Relaxed surfaces of Fe2AlB2 (Cmmm)

Miller indices refer to the conventional cell with roughly a = 2.9 Å, b = 11.0 Å, c = 2.9 Å. A slab's termination, or an adsorbate's site, needn't be the most stable one. Unless it was free, the lattice is the bulk crystal's, which may come from another functional.

A (010) slab with N added as an adsorbate (Al12B24Fe24N, net moment 31.6 μB), relaxed in RPBE with the first 33 atoms held:
61
Lattice="2.8847 5.86 0 -5.7693 5.86 0 0 0 25.2233" pbc="T T F"
Al -4.327 4.395 5.863
Al -1.442 4.395 5.863
Al 1.442 4.395 5.863
Fe -2.885 2.938 7.507
Fe 0 2.938 7.507
Fe -2.885 5.852 7.507
Fe 0 5.852 7.507
Fe -2.885 8.798 7.507
Fe -2.885 11.712 7.507
B -1.442 1.465 8.032
B -4.327 7.325 8.032
B -1.442 7.325 8.032
B -4.327 4.395 8.124
B -1.442 4.395 8.124
B 1.442 4.395 8.124
B -1.442 2.919 9.071
B -4.327 5.871 9.071
B -1.442 5.871 9.071
B 1.442 5.871 9.071
B -4.327 8.779 9.071
B -1.442 8.779 9.071
Fe 0 1.465 9.724
Fe -2.885 7.325 9.724
Fe 0 7.325 9.724
Fe -2.885 4.395 9.756
Fe 0 4.395 9.756
Fe -2.885 10.255 9.756
Al -1.442 2.919 11.362
Al -4.327 5.871 11.362
Al -1.442 5.871 11.362
Al 1.442 5.871 11.362
Al -4.327 8.779 11.362
Al -1.442 8.779 11.362
Fe -0.007 1.483 13.019
Fe -2.885 4.396 12.955
Fe 0 4.395 12.982
Fe -2.885 7.325 12.991
Fe 0.007 7.307 13.019
Fe -2.884 10.254 12.955
B -4.335 5.879 13.632
B -1.435 8.771 13.632
B -1.436 2.908 13.674
B 1.429 2.916 13.659
B -1.429 5.874 13.659
B 1.436 5.882 13.673
B -4.327 4.395 14.577
B -1.485 4.397 14.576
B 1.485 4.393 14.576
B -1.442 1.465 14.739
B -4.348 7.346 14.708
B -1.422 7.304 14.708
Fe -5.749 5.844 15.19
Fe -2.912 5.865 15.181
Fe -2.858 8.785 15.182
Fe -0.02 8.806 15.19
Fe -0.005 3.04 15.291
Fe 0.005 5.75 15.291
Al -4.327 4.396 16.866
Al -1.784 4.41 16.905
Al 1.784 4.38 16.905
N 0 4.399 17.006
